Relaxed structures: CuZrBr6

One point defect at a time was put into CuZrBr6: Br vacancy (next to 1 Cu); Zr vacancy; H interstitial. The perfect cell has 32 atoms. Its lattice was held, and the atoms relaxed.

CuZrBr6 (C2), spin-polarized, relaxed in r2SCAN+D3(BJ):
{"group": "C2", "cell": {"a": 6.649, "b": 11.851, "c": 6.456, "beta": 102.76}, "sites": [["Br", "4c", 0.2001, 0.933, 0.7555], ["Br", "4c", 0.2232, 0.2451, 0.7364], ["Br", "4c", 0.2254, 0.5728, 0.7369], ["Cu", "2a", 0, 0.9864, 0], ["Zr", "2b", 0, 0.1052, 0.5]]}

CuZrBr6 (C2), spin-polarized, relaxed in rVV10:
{"group": "C2", "cell": {"a": 6.58, "b": 11.757, "c": 6.48, "beta": 101.78}, "sites": [["Br", "4c", 0.2056, 0.929, 0.7497], ["Br", "4c", 0.2185, 0.5757, 0.7417], ["Br", "4c", 0.225, 0.2479, 0.7376], ["Cu", "2a", 0, 0.9826, 0], ["Zr", "2b", 0, 0.1056, 0.5]]}

A neutral Br vacancy (next to 1 Cu) in CuZrBr6 (C2), 32-atom cell, spin-polarized, relaxed in r2SCAN+D3(BJ):
31
Lattice="-4.8134 5.9253 6.2481 -4.8134 -5.9253 6.2481 8.4835 5.9253 6.3825" pbc="T T T"
Br 1.371 1.271 1.742
Zr -1.012 1.151 2.682
Br -2.939 0.568 4.436
Br -2.594 -3.127 4.628
Br 0.071 2.037 4.944
Cu -4.748 -5.801 6.295
Cu 1.85 5.639 6.32
Cu -1.512 0.806 6.364
Br -2.869 -0.748 7.649
Br 6.905 4.898 7.85
Br 0.122 5.058 7.828
Br -3.237 2.832 7.873
Br 3.256 6.699 7.988
Br 3.55 2.984 8.052
Br 0.07 0.998 8.196
Zr 1.054 7.16 9.409
Zr -2.227 1.169 9.511
Br -4.439 0.458 10.784
Br -1.148 6.829 10.867
Br 2.172 8.842 10.879
Br -8.029 -0.895 11.003
Br 2.276 1.254 11.048
Br -1.22 -0.869 11.067
Br -1.416 2.9 11.126
Br 1.94 5.139 11.068
Cu 0.293 5.918 12.598
Br -4.756 2.854 14.028
Br 1.575 3.043 14.225
Br -1.391 5.267 14.152
Br 1.807 6.732 14.269
Zr -0.337 7.16 15.892

A neutral Br vacancy (next to 1 Cu) in CuZrBr6 (C2), 32-atom cell, spin-polarized, relaxed in rVV10:
31
Lattice="-4.7209 5.8783 6.2632 -4.7209 -5.8783 6.2632 8.4377 5.8783 6.4884" pbc="T T T"
Br 1.453 1.127 1.8
Zr -0.968 1.167 2.741
Br -2.959 0.64 4.465
Br -2.577 -3.065 4.683
Br 0.11 2.167 4.977
Cu -4.646 5.898 6.302
Cu -1.491 0.856 6.421
Cu 1.859 5.536 6.386
Br -2.853 -0.784 7.705
Br -3.151 2.854 7.92
Br 0.111 4.982 7.928
Br 6.829 4.833 8.023
Br 3.331 6.703 8.035
Br 0.182 0.958 8.237
Br 3.52 2.987 8.15
Zr 1.104 7.129 9.465
Zr -2.137 1.15 9.575
Br -4.381 0.497 10.861
Br -7.796 -0.944 10.994
Br -1.113 6.807 10.965
Br 2.207 8.828 10.985
Br -1.121 -0.945 11.104
Br 2.27 1.153 11.147
Br 2.044 5.061 11.108
Br -1.298 2.901 11.196
Cu 0.392 5.847 12.68
Br -4.618 2.88 14.073
Br 1.767 3.071 14.287
Br -1.284 5.153 14.277
Br 1.952 6.736 14.36
Zr -0.216 7.102 15.988

A neutral Zr vacancy in CuZrBr6 (C2), 32-atom cell, spin-polarized, relaxed in r2SCAN+D3(BJ):
{"group": "C2", "cell": {"a": 15.774, "b": 11.851, "c": 13.153, "beta": 126.19}, "sites": [["Br", "4c", 0.0262, 0.8134, 0.1631], ["Br", "4c", 0.0293, 0.6531, 0.603], ["Br", "4c", 0.0418, 0.4404, 0.1951], ["Br", "4c", 0.0546, 0.3552, 0.6538], ["Br", "4c", 0.0553, 0.121, 0.1718], ["Br", "4c", 0.064, 0.9637, 0.6717], ["Br", "4c", 0.1729, 0.6175, 0.1], ["Br", "4c", 0.1964, 0.091, 0.5466], ["Br", "4c", 0.1976, 0.9591, 0.0738], ["Br", "4c", 0.2012, 0.3787, 0.614], ["Br", "4c", 0.2134, 0.3079, 0.0962], ["Br", "4c", 0.2265, 0.794, 0.5826], ["Cu", "4c", 0.1167, 0.3635, 0.3965], ["Cu", "4c", 0.1314, 0.8784, 0.872], ["Zr", "2a", 0, 0.9828, 0], ["Zr", "4c", 0.2426, 0.4684, 0.2678]]}

A neutral Zr vacancy in CuZrBr6 (C2), 32-atom cell, spin-polarized, relaxed in rVV10:
{"group": "C2", "cell": {"a": 15.686, "b": 11.757, "c": 13.161, "beta": 126.03}, "sites": [["Br", "4c", 0.0678, 0.4723, 0.1081], ["Br", "4c", 0.0836, 0.0107, 0.4123], ["Br", "4c", 0.0912, 0.7314, 0.8846], ["Br", "4c", 0.1, 0.7718, 0.1558], ["Br", "4c", 0.1123, 0.1548, 0.1692], ["Br", "4c", 0.1124, 0.3299, 0.3981], ["Br", "4c", 0.116, 0.5051, 0.6751], ["Br", "4c", 0.1278, 0.667, 0.427], ["Br", "4c", 0.1324, 0.8203, 0.6639], ["Br", "4c", 0.1432, 0.3271, 0.9247], ["Br", "4c", 0.1452, 0.0233, 0.9432], ["Br", "4c", 0.149, 0.1872, 0.6884], ["Cu", "4c", 0.2225, 0.7557, 0.1025], ["Cu", "4c", 0.2399, 0.2571, 0.3688], ["Zr", "2b", 0, 0.6449, 0.5], ["Zr", "4c", 0.0183, 0.1547, 0.7644]]}

A neutral H interstitial in CuZrBr6 (C2), 32-atom cell, spin-polarized, relaxed in r2SCAN+D3(BJ):
33
Lattice="-4.8134 5.9253 6.2481 -4.8134 -5.9253 6.2481 8.4835 5.9253 6.3825" pbc="T T T"
Br 1.42 1.189 1.738
Zr -0.921 1.091 2.824
Br -3 0.665 4.433
Br -2.703 -3.094 4.608
Br -0.09 2.464 4.955
Cu -1.549 0.968 6.337
Cu 1.845 5.694 6.274
Br -2.841 -0.722 7.599
Br -3.123 2.843 7.807
Br 6.809 4.973 7.793
Br 0.128 5.073 7.793
Br 3.52 2.934 7.992
Br 3.274 6.74 7.955
Br 0.132 0.975 8.095
Zr 1.092 7.124 9.383
Zr -2.141 1.138 9.459
Br -4.398 0.653 10.749
Br -4.499 4.784 10.774
H -3.204 5.416 10.871
Br -1.14 6.816 10.892
Br 2.165 8.795 10.906
Br -7.972 -0.873 10.99
Br -1.25 -0.919 11.014
Br 2.287 1.115 10.976
Br 1.965 5.091 11.032
Br -1.215 2.849 11.052
Cu -9.557 0.037 12.532
Cu 0.33 5.833 12.588
Br -4.782 2.857 14.089
Br -1.345 5.17 14.135
Br 1.731 2.945 14.206
Br 1.836 6.705 14.252
Zr -0.326 7.134 15.816

A neutral H interstitial in CuZrBr6 (C2), 32-atom cell, spin-polarized, relaxed in rVV10:
33
Lattice="-4.7209 5.8783 6.2632 -4.7209 -5.8783 6.2632 8.4377 5.8783 6.4884" pbc="T T T"
Br 1.495 1.149 1.737
Zr -0.868 1.109 2.854
Br -2.997 0.732 4.457
Br -2.67 -3.024 4.642
Br 0.004 2.526 4.964
Cu 1.851 5.574 6.344
Cu -4.642 5.821 6.302
Cu -1.504 0.987 6.379
Br -2.833 -0.762 7.652
Br -3.077 2.864 7.869
Br 0.112 4.997 7.902
Br 6.744 4.902 7.951
Br 3.346 6.727 8.004
Br 0.229 0.947 8.137
Br 3.498 2.943 8.079
Zr 1.147 7.088 9.447
Zr -2.073 1.116 9.516
Br -4.345 0.667 10.835
Br -4.369 4.739 10.847
H -3.054 5.393 10.94
Br -7.753 -0.912 10.984
Br -1.106 6.803 10.999
Br 2.205 8.773 11.019
Br -1.155 -0.991 11.052
Br 2.283 1.056 11.085
Br -1.105 2.83 11.127
Br 2.067 5.011 11.081
Cu 0.426 5.742 12.679
Br -4.634 2.886 14.143
Br 1.864 2.971 14.289
Br -1.255 5.067 14.265
Br 1.974 6.7 14.346
Zr -0.213 7.083 15.917
